Relaxed structures: I-42m Zr3GeO8(001) on Pnna GeAsSe(001)

2 cells of Zr3GeO8(001) on 1 of GeAsSe(001), with [010] along [100]; the film is strained by +1.7% and +1.6% in the plane and −0.9% along its normal. The learned potential PET-MAD placed the film on the substrate, for up to three pairs of terminations. DFT then relaxed up to 6 Å on each side of the interface, with the rest of the substrate held and the rest of the film rigid, and the same atoms of each slab alone.

The interface (16 As, 24 Ge, 64 O, 16 Se and 24 Zr atoms), relaxed in r2SCAN+rVV10:
144
Lattice="5.0911 0 0 0 10.1889 0 0 0 56" pbc="T T F"
Se 4.739 1.583 6.527
Se 2.9 8.609 6.524
As 2.148 4.232 6.802
As 0.402 5.965 6.801
Ge 3.823 0 8.009
Ge 1.03 2.556 8.201
Ge 1.521 7.64 8.202
Ge 3.821 5.096 8.405
As 2.145 0.879 9.601
As 0.406 9.315 9.606
Se 4.718 3.491 9.88
Se 2.925 6.698 9.88
Se 2.181 3.502 12.503
Se 0.365 6.687 12.503
As 4.691 0.873 12.738
As 2.945 9.316 12.738
Ge 1.273 5.094 13.989
Ge 3.595 2.547 14.165
Ge 4.041 7.642 14.165
Ge 1.273 0 14.34
As 4.691 4.222 15.591
As 2.945 5.967 15.591
Se 2.181 1.592 15.826
Se 0.365 8.597 15.826
Se 4.726 1.592 18.425
Se 2.91 8.597 18.425
As 2.146 4.222 18.66
As 0.4 5.967 18.66
Ge 3.818 0 19.911
Ge 1.05 2.547 20.086
Ge 1.496 7.642 20.086
Ge 3.818 5.094 20.262
As 2.146 0.873 21.513
As 0.4 9.316 21.513
Se 4.726 3.502 21.748
Se 2.91 6.687 21.748
Se 2.158 3.458 24.364
Se 0.326 6.657 24.362
As 4.654 0.848 24.546
As 2.917 9.271 24.544
Ge 1.24 5.057 25.837
Ge 3.599 2.511 26.011
Ge 3.97 7.603 26.004
Ge 1.239 10.151 26.119
As 4.668 4.193 27.429
As 2.901 5.924 27.426
Se 2.159 1.519 27.613
Se 0.317 8.593 27.611
O 4.91 1.377 29.582
O 2.562 3.727 29.603
O 4.992 6.391 29.604
O 2.646 8.739 29.583
Zr 1.214 2.508 30.507
Zr 3.776 5.059 30.538
Zr 1.25 7.61 30.508
Zr 3.776 10.154 30.47
O 2.236 0.966 31.349
O 0.221 9.148 31.35
O 0.219 4.041 31.394
O 2.239 6.072 31.395
O 4.87 1.422 32.203
O 2.695 3.598 32.208
O 4.85 6.512 32.209
O 2.675 8.688 32.205
Ge 3.78 2.506 33.101
Zr 1.228 5.056 33.084
Ge 3.765 7.604 33.101
Zr 1.228 10.15 33.07
O 2.68 1.419 33.993
O 4.868 3.592 34.011
O 2.677 6.519 34.011
O 4.865 8.691 33.994
O 0.234 0.948 34.747
O 2.221 4.066 34.749
O 0.233 6.043 34.748
O 2.219 9.162 34.748
Zr 1.227 2.507 35.663
Zr 3.773 5.053 35.687
Zr 1.227 7.601 35.663
Zr 3.773 10.148 35.687
O 2.776 1.522 36.614
O 4.77 3.493 36.615
O 2.776 6.616 36.614
O 4.77 8.587 36.615
O 0.14 1.031 37.334
O 2.314 3.985 37.336
O 0.14 6.125 37.334
O 2.314 9.079 37.336
Zr 3.773 2.509 38.265
Ge 1.227 5.056 38.266
Zr 3.773 7.604 38.265
Ge 1.227 10.15 38.266
O 2.315 1.03 39.197
O 0.133 3.992 39.197
O 2.315 6.125 39.197
O 0.133 9.087 39.197
O 4.767 1.529 39.919
O 2.772 3.496 39.915
O 4.767 6.623 39.919
O 2.772 8.59 39.915
Zr 3.773 5.054 40.845
Zr 3.773 10.149 40.845
Zr 1.228 2.506 40.868
Zr 1.228 7.601 40.868
O 2.224 0.945 41.796
O 0.231 4.069 41.795
O 2.224 6.04 41.796
O 0.231 9.163 41.795
O 4.859 1.437 42.517
O 2.686 3.578 42.515
O 4.859 6.532 42.517
O 2.686 8.672 42.515
Ge 3.772 2.508 43.447
Zr 1.227 5.056 43.446
Ge 3.772 7.603 43.447
Zr 1.227 10.151 43.446
O 2.679 1.445 44.379
O 4.861 3.577 44.379
O 2.679 6.54 44.379
O 4.861 8.672 44.379
O 0.239 0.94 45.137
O 2.213 4.078 45.138
O 0.239 6.034 45.137
O 2.213 9.172 45.138
Zr 1.231 2.506 46.044
Zr 1.231 7.6 46.044
Zr 3.776 5.05 46.061
Zr 3.776 10.144 46.061
O 2.795 1.526 46.922
O 4.75 3.475 46.921
O 2.795 6.621 46.922
O 4.75 8.569 46.921
O 0.121 1.048 47.864
O 2.329 3.947 47.864
O 0.121 6.143 47.864
O 2.329 9.041 47.864
Zr 3.772 2.5 48.57
Zr 3.772 7.595 48.57
Ge 1.226 5.046 48.808
Ge 1.226 10.14 48.808
O 2.403 1.13 49.49
O 0.048 3.865 49.489
O 2.403 6.225 49.49
O 0.048 8.96 49.489

The strained slab of I-42m Zr3GeO8(001) alone (8 Ge, 64 O and 24 Zr atoms), relaxed in r2SCAN+rVV10:
96
Lattice="5.0911 0 0 0 10.1889 0 0 0 33.6" pbc="T T F"
O 4.945 1.322 6.85
O 2.583 3.685 6.85
O 4.945 6.416 6.85
O 2.583 8.78 6.85
Zr 1.218 2.503 7.775
Zr 3.764 5.05 7.775
Zr 1.218 7.598 7.775
Zr 3.764 10.145 7.775
O 2.23 0.969 8.637
O 0.207 4.038 8.638
O 2.23 6.063 8.637
O 0.207 9.133 8.638
O 4.851 1.414 9.477
O 2.676 3.594 9.477
O 4.851 6.508 9.477
O 2.676 8.688 9.477
Zr 1.218 5.051 10.347
Zr 1.218 10.145 10.347
Ge 3.763 2.503 10.371
Ge 3.763 7.598 10.371
O 2.668 1.417 11.271
O 4.858 3.59 11.272
O 2.668 6.512 11.271
O 4.858 8.685 11.272
O 0.225 0.944 12.019
O 2.211 4.063 12.019
O 0.225 6.038 12.019
O 2.211 9.158 12.019
Zr 1.218 2.503 12.935
Zr 1.218 7.598 12.935
Zr 3.764 5.049 12.958
Zr 3.764 10.144 12.958
O 2.767 1.518 13.886
O 4.76 3.489 13.886
O 2.767 6.612 13.886
O 4.76 8.583 13.886
O 0.131 1.027 14.606
O 2.304 3.981 14.607
O 0.131 6.121 14.606
O 2.304 9.075 14.607
Zr 3.763 2.505 15.536
Ge 1.217 5.052 15.537
Zr 3.763 7.6 15.536
Ge 1.217 10.146 15.537
O 2.305 1.026 16.469
O 0.123 3.988 16.469
O 2.305 6.121 16.469
O 0.123 9.083 16.469
O 4.758 1.525 17.191
O 2.763 3.491 17.187
O 4.758 6.619 17.191
O 2.763 8.586 17.187
Zr 1.218 2.502 18.139
Zr 3.764 5.05 18.116
Zr 1.218 7.596 18.139
Zr 3.764 10.145 18.116
O 2.215 0.941 19.067
O 0.221 4.065 19.067
O 2.215 6.036 19.067
O 0.221 9.159 19.067
O 4.85 1.433 19.788
O 2.676 3.574 19.787
O 4.85 6.528 19.788
O 2.676 8.668 19.787
Ge 3.763 2.504 20.718
Zr 1.218 5.052 20.717
Ge 3.763 7.599 20.718
Zr 1.218 10.147 20.717
O 2.669 1.441 21.65
O 4.851 3.573 21.65
O 2.669 6.535 21.65
O 4.851 8.668 21.65
O 0.23 0.936 22.408
O 2.204 4.074 22.409
O 0.23 6.03 22.408
O 2.204 9.168 22.409
Zr 1.221 2.502 23.316
Zr 3.767 5.045 23.332
Zr 1.221 7.596 23.316
Zr 3.767 10.14 23.332
O 2.786 1.522 24.193
O 4.741 3.471 24.192
O 2.786 6.617 24.193
O 4.741 8.565 24.192
O 0.112 1.044 25.136
O 2.319 3.943 25.136
O 0.112 6.138 25.136
O 2.319 9.037 25.136
Zr 3.763 2.496 25.841
Zr 3.763 7.591 25.841
Ge 1.216 5.042 26.08
Ge 1.216 10.136 26.08
O 2.394 1.126 26.762
O 0.038 3.862 26.76
O 2.394 6.221 26.762
O 0.038 8.956 26.76

The strained slab of I-42m Zr3GeO8(001) alone (8 Ge, 64 O and 24 Zr atoms), relaxed in r2SCAN+rVV10:
96
Lattice="5.0911 0 0 0 10.1889 0 0 0 33.6" pbc="T T F"
O 2.416 3.565 6.841
O 2.416 8.66 6.841
O 4.779 0.83 6.856
O 4.779 5.925 6.855
Ge 3.6 4.747 7.51
Ge 3.6 9.841 7.51
Zr 1.07 2.215 7.766
Zr 1.07 7.31 7.766
O 2.483 0.728 8.459
O 4.67 3.621 8.453
O 2.482 5.822 8.459
O 4.671 8.716 8.454
O 0.133 1.272 9.422
O 2.068 3.214 9.44
O 0.133 6.367 9.422
O 2.069 8.308 9.44
Zr 3.758 2.406 10.282
Zr 1.268 4.911 10.293
Zr 3.758 7.501 10.282
Zr 1.268 10.005 10.293
O 2.81 0.806 11.189
O 4.774 3.922 11.19
O 2.81 5.9 11.189
O 4.775 9.017 11.19
O 0.189 1.276 11.98
O 2.342 3.465 11.974
O 0.189 6.37 11.98
O 2.342 8.559 11.974
Ge 1.263 2.374 12.879
Zr 3.808 4.92 12.878
Ge 1.263 7.468 12.879
Zr 3.808 10.014 12.878
O 2.351 1.305 13.811
O 0.169 3.437 13.811
O 2.351 6.399 13.811
O 0.169 8.531 13.811
O 4.803 0.806 14.533
O 2.808 3.934 14.528
O 4.803 5.9 14.533
O 2.808 9.028 14.528
Zr 3.809 2.375 15.458
Zr 1.264 4.923 15.481
Zr 3.809 7.469 15.458
Zr 1.264 10.018 15.481
O 2.26 1.39 16.409
O 0.266 3.36 16.409
O 2.26 6.484 16.409
O 0.266 8.455 16.409
O 4.895 0.897 17.13
O 2.721 3.851 17.129
O 4.895 5.992 17.13
O 2.721 8.946 17.129
Zr 1.263 2.373 18.059
Ge 3.808 4.921 18.06
Zr 1.263 7.467 18.059
Ge 3.808 10.015 18.06
O 2.714 0.89 18.992
O 4.896 3.852 18.992
O 2.714 5.984 18.992
O 4.896 8.946 18.992
O 0.262 1.387 19.71
O 2.257 3.353 19.714
O 0.262 6.481 19.71
O 2.257 8.447 19.714
Zr 1.263 4.922 20.639
Zr 1.263 10.017 20.639
Zr 3.809 2.376 20.662
Zr 3.809 7.47 20.662
O 2.812 0.813 21.59
O 4.805 3.937 21.59
O 2.812 5.908 21.59
O 4.805 9.031 21.59
O 0.168 1.287 22.328
O 2.361 3.46 22.329
O 0.168 6.382 22.328
O 2.361 8.554 22.329
Ge 1.264 2.373 23.23
Ge 1.264 7.468 23.23
Zr 3.81 4.92 23.258
Zr 3.81 10.014 23.258
O 2.352 1.287 24.128
O 0.176 3.461 24.129
O 2.352 6.382 24.128
O 0.176 8.556 24.129
O 4.825 0.839 24.963
O 2.797 3.908 24.964
O 4.825 5.933 24.963
O 2.797 9.002 24.964
Zr 3.811 2.374 25.826
Zr 1.267 4.922 25.83
Zr 3.811 7.468 25.826
Zr 1.267 10.017 25.83
O 2.455 1.185 26.765
O 0.074 3.566 26.763
O 2.455 6.279 26.765
O 0.074 8.66 26.763
